Relaxed point defects in Be7Al2P2S4Cl6 (C222)

Each is one defect in a periodic cell, named by the atoms that it adds and removes. Nearby atoms may have rearranged, and its site needn't be the most stable one. Unless it was free, the lattice is the bulk crystal's, which may come from another functional.

One Cl vacancy (Al6Be21Cl17P6S12, charge +1), loosely relaxed in r2SCAN+rVV10:
62
Lattice="0 0 10.2412 -7.4341 -7.4276 0 7.4341 -7.4276 0" pbc="T T T"
Al -2.437 -12.334 0
Be -2.477 -7.428 0.028
Al -0.011 -4.931 0.01
Al 2.491 -2.498 0.01
S 6.228 -8.613 1.324
S 1.288 -8.481 1.305
S -6.241 -6.375 1.304
S 3.683 -6.248 1.325
S -3.637 -8.602 1.369
S -1.315 -6.256 1.37
P -1.165 -11.131 1.515
P 3.647 -11.148 1.519
P 1.24 -3.714 1.47
Be -0.27 -12.785 2.317
Be 2.748 -9.499 2.319
Be 4.958 -7.428 2.519
Be -4.942 -7.487 2.617
Be -0.011 -7.37 2.617
Be 2.494 -4.944 2.622
Be -0.013 -2.484 2.622
Be -2.47 -9.909 2.658
Be -2.482 -4.947 2.658
Cl 3.746 -8.557 3.726
Cl 6.17 -6.298 3.728
Cl -3.692 -11.152 3.784
Cl -6.197 -8.644 3.752
Cl -1.17 -8.639 3.755
Cl -3.781 -6.217 3.753
Cl 1.245 -6.213 3.752
Cl -1.261 -3.703 3.785
Cl -1.225 -11.145 6.47
Cl 3.705 -11.141 6.471
Cl -3.711 -8.617 6.517
Cl 1.232 -8.618 6.516
Cl 6.176 -8.624 6.52
Cl -6.185 -6.239 6.515
Cl -1.241 -6.24 6.517
Cl 3.739 -6.232 6.522
Cl 1.241 -3.714 6.489
Be -0.01 -12.399 7.626
Be -2.45 -9.879 7.633
Be 2.49 -9.885 7.627
Be -2.504 -4.978 7.633
Be 2.484 -4.943 7.636
Be -0.003 -2.484 7.635
Be -4.954 -7.441 7.667
Be 0 -7.416 7.668
Be 4.957 -7.429 7.675
P -3.686 -11.128 8.786
P 1.239 -11.142 8.767
P -1.265 -3.729 8.784
S -6.243 -8.611 8.89
S -1.28 -8.569 8.931
S 3.655 -8.572 8.914
S -3.673 -6.289 8.931
S 6.259 -6.284 8.913
S 1.29 -6.244 8.888
Al 2.446 -12.37 10.232
Al 0.037 -9.913 10.232
Be 2.49 -7.355 10.188
Al -2.515 -2.525 10.238
Be -0.012 -0.074 10.19

One Cl vacancy (Al6Be21Cl17P6S12, charge -1), loosely relaxed in r2SCAN+rVV10:
62
Lattice="0 0 10.2412 -7.4341 -7.4276 0 7.4341 -7.4276 0" pbc="T T T"
Al -2.489 -12.362 0.002
Al 2.501 -12.336 0.039
Be 2.464 -7.439 0.026
Al -0.049 -4.929 0.072
Al -2.435 -2.514 0.087
S -3.656 -8.628 1.242
S 6.283 -8.525 1.329
S -6.261 -6.271 1.263
S -1.35 -6.338 1.322
S 3.646 -6.273 1.341
S 1.279 -8.602 1.354
P -1.24 -11.152 1.464
P 1.215 -3.675 1.482
P -3.654 -3.766 1.559
Be -3.148 -5.656 2.373
Be -4.696 -7.191 2.469
Be 0.024 -12.434 2.565
Be -2.529 -9.895 2.559
Be 2.468 -9.937 2.616
Be -0.054 -7.447 2.567
Be 4.962 -7.434 2.561
Be 2.451 -4.95 2.591
Be 0.161 -2.291 2.747
Cl -1.301 -8.618 3.724
Cl 3.683 -8.592 3.713
Cl -5.913 -8.393 3.672
Cl 1.156 -6.218 3.707
Cl 6.192 -6.247 3.722
Cl 3.704 -3.73 3.745
Cl 1.242 -11.192 3.755
Cl -0.98 -3.234 3.968
Cl -1.225 -11.152 6.464
Cl -3.721 -8.618 6.511
Cl 1.251 -8.609 6.527
Cl 3.701 -6.268 6.529
Cl -6.177 -6.23 6.514
Cl -1.219 -6.226 6.524
Cl -3.702 -3.704 6.489
Cl 1.241 -3.738 6.516
Cl 6.161 -8.598 6.568
Be 0.009 -12.388 7.639
Be -2.472 -9.913 7.617
Be -0.004 -2.47 7.65
Be 2.512 -9.884 7.66
Be -4.958 -7.428 7.677
Be 0.008 -7.422 7.681
Be 4.942 -7.429 7.711
Be -2.492 -4.965 7.658
Be 2.451 -4.988 7.657
P 1.264 -11.137 8.78
P -1.247 -3.718 8.805
P 3.715 -3.738 8.756
S -6.258 -8.581 8.889
S -1.278 -8.612 8.865
S -3.662 -6.282 8.908
S 6.238 -6.253 8.889
S 3.674 -8.594 8.968
S 1.27 -6.278 8.954
Be -0.013 -14.825 10.213
Al 0.002 -9.935 10.236
Be -2.465 -7.495 10.197
Al 2.461 -2.526 10.215

One Cl vacancy (Al6Be21Cl17P6S12, atomic moments summing to 0.3 μB), loosely relaxed in r2SCAN+rVV10:
62
Lattice="0 0 10.2412 -7.4341 -7.4276 0 7.4341 -7.4276 0" pbc="T T T"
Al 2.457 -12.368 0.015
Al -2.45 -12.334 0.013
Al 0.017 -9.918 0.015
Be -2.479 -7.429 0.016
Al -0.01 -4.932 0.003
Al -2.508 -2.523 0.014
Al 2.485 -2.496 0.002
S -3.651 -8.592 1.348
S 6.236 -8.599 1.323
S 1.295 -8.526 1.312
S -6.253 -6.331 1.311
S -1.307 -6.265 1.348
S 3.675 -6.256 1.323
P 3.667 -11.152 1.496
P -1.194 -11.137 1.497
P 1.238 -3.713 1.459
Be -0.079 -12.574 2.496
Be 2.562 -9.704 2.487
Be 4.956 -7.426 2.544
Be -2.468 -9.903 2.625
Be -4.957 -7.449 2.582
Be -0.003 -7.407 2.582
Be -2.49 -4.953 2.626
Be 2.493 -4.955 2.603
Be -0.018 -2.472 2.604
Cl -6.188 -8.637 3.732
Cl -1.189 -8.633 3.74
Cl 3.728 -8.583 3.723
Cl 6.18 -6.274 3.723
Cl -3.769 -6.224 3.74
Cl 1.23 -6.22 3.73
Cl -3.706 -11.145 3.766
Cl -1.252 -3.711 3.766
Cl -1.228 -11.14 6.482
Cl 3.703 -11.147 6.481
Cl -3.721 -8.615 6.521
Cl 1.222 -8.626 6.52
Cl 6.177 -8.623 6.518
Cl -6.18 -6.23 6.52
Cl -1.239 -6.243 6.521
Cl 3.732 -6.235 6.518
Cl 1.238 -3.715 6.475
Be -0.009 -12.393 7.643
Be -2.461 -9.889 7.641
Be 2.485 -9.893 7.642
Be -2.498 -4.97 7.642
Be 2.471 -4.953 7.633
Be 0.004 -2.477 7.632
Be -4.957 -7.43 7.677
Be -0.002 -7.428 7.677
Be 4.954 -7.429 7.679
P -3.707 -11.141 8.781
P 1.238 -11.143 8.788
P -1.252 -3.717 8.781
S -6.248 -8.598 8.895
S -1.287 -8.578 8.927
S 3.661 -8.581 8.913
S -3.672 -6.28 8.927
S 1.288 -6.26 8.897
S 6.248 -6.278 8.913
Be 2.484 -7.395 10.22
Be -0.007 -0.034 10.22

One Cl vacancy (Al6Be21Cl17P6S12, charge -3), loosely relaxed in r2SCAN+rVV10:
62
Lattice="0 0 10.2412 -7.4341 -7.4276 0 7.4341 -7.4276 0" pbc="T T T"
Be -7.418 -7.419 0.014
Be 2.461 -7.441 0.021
Al 4.937 -4.953 0.018
Al -0.016 -4.939 0.013
Al -2.462 -2.479 0.023
Al 2.493 -2.492 0.01
Al 2.265 -12.079 0.196
Al 0.214 -10.199 0.194
S -3.668 -8.563 1.333
S 1.295 -8.548 1.32
S 6.256 -8.542 1.331
S -6.254 -6.307 1.311
S -1.294 -6.291 1.336
S 3.657 -6.313 1.334
P -1.334 -11.196 1.499
P -3.627 -3.657 1.506
P 1.239 -3.715 1.459
Be 0.533 -11.854 2.167
Be 1.93 -10.44 2.156
Be 0.022 -7.462 2.534
Be -4.983 -7.389 2.531
Be -2.515 -9.902 2.582
Be -2.446 -4.953 2.586
Be 2.501 -4.991 2.57
Be -0.024 -2.437 2.568
Be 4.962 -7.424 2.795
Cl -6.182 -8.613 3.712
Cl -1.23 -8.631 3.707
Cl -3.729 -6.224 3.708
Cl 1.223 -6.24 3.715
Cl 6.097 -6.278 3.848
Cl -1.18 -3.725 3.772
Cl 3.658 -3.699 3.771
Cl 3.83 -8.566 3.854
Cl -1.282 -11.134 6.462
Cl 1.214 -8.567 6.496
Cl 6.197 -8.636 6.538
Cl -6.173 -6.291 6.492
Cl 3.712 -6.226 6.538
Cl -3.677 -3.723 6.466
Cl 1.237 -3.72 6.479
Cl -3.715 -8.614 6.553
Cl -1.243 -6.246 6.556
Be -0.013 -12.402 7.57
Be 2.486 -9.888 7.576
Be -2.428 -9.874 7.707
Be -0.044 -7.474 7.73
Be -4.916 -7.384 7.725
Be 4.953 -7.432 7.682
Be -2.53 -4.984 7.708
Be 2.455 -4.968 7.663
Be 0.02 -2.466 7.662
P 1.236 -11.146 8.616
P -1.233 -3.71 8.786
P 3.708 -3.721 8.783
S -6.236 -8.583 8.907
S 3.658 -8.584 8.892
S 1.279 -6.277 8.913
S 6.249 -6.278 8.886
S -1.258 -8.629 8.968
S -3.7 -6.23 8.965
Be -2.48 -7.428 10.191

One Cl vacancy (Al6Be21Cl17P6S12, charge -2, atomic moments summing to 0.3 μB), relaxed in r2SCAN+rVV10:
62
Lattice="0 0 10.2412 -7.4341 -7.4276 0 7.4341 -7.4276 0" pbc="T T T"
Be 2.473 -7.425 0.012
Al 4.917 -4.971 0.018
Al -0.012 -4.936 0.012
Al -2.442 -2.458 0.02
Al 2.488 -2.495 0.01
Be 0.003 -0.006 0.009
Al 2.379 -12.197 0.135
Al 0.098 -10.085 0.133
S -3.669 -8.567 1.345
S 1.286 -8.543 1.302
S 6.259 -8.539 1.347
S -6.245 -6.313 1.299
S -1.291 -6.289 1.346
S 3.652 -6.317 1.347
P -1.346 -11.185 1.484
P -3.614 -3.67 1.488
P 1.238 -3.715 1.467
Be 0.518 -11.875 2.062
Be 1.952 -10.413 2.059
Be -2.517 -9.9 2.607
Be 0.02 -7.453 2.554
Be -4.98 -7.402 2.553
Be -2.443 -4.956 2.609
Be 2.495 -4.991 2.583
Be -0.02 -2.438 2.582
Be 4.959 -7.425 2.803
Cl -1.208 -8.65 3.72
Cl -6.182 -8.61 3.722
Cl -3.752 -6.205 3.72
Cl 1.224 -6.246 3.723
Cl 3.817 -8.583 3.842
Cl 6.103 -6.265 3.838
Cl -1.187 -3.728 3.777
Cl 3.664 -3.698 3.776
Cl -1.254 -11.139 6.484
Cl 1.222 -8.591 6.512
Cl 6.196 -8.633 6.537
Cl -6.18 -6.267 6.511
Cl 3.714 -6.226 6.536
Cl -3.704 -3.718 6.485
Cl 1.237 -3.717 6.477
Cl -3.719 -8.616 6.551
Cl -1.239 -6.243 6.552
Be -0.007 -12.4 7.617
Be 2.482 -9.887 7.618
Be -2.44 -9.882 7.691
Be -0.028 -7.462 7.718
Be -4.93 -7.396 7.716
Be 4.954 -7.43 7.675
Be -2.519 -4.976 7.692
Be 2.459 -4.966 7.651
Be 0.016 -2.466 7.651
P 1.237 -11.144 8.707
P -1.236 -3.708 8.785
P 3.711 -3.723 8.783
S -6.24 -8.585 8.909
S 3.664 -8.578 8.904
S 1.282 -6.274 8.911
S 6.245 -6.28 8.903
S -1.271 -8.615 8.955
S -3.688 -6.242 8.954
Be -2.48 -7.428 10.218
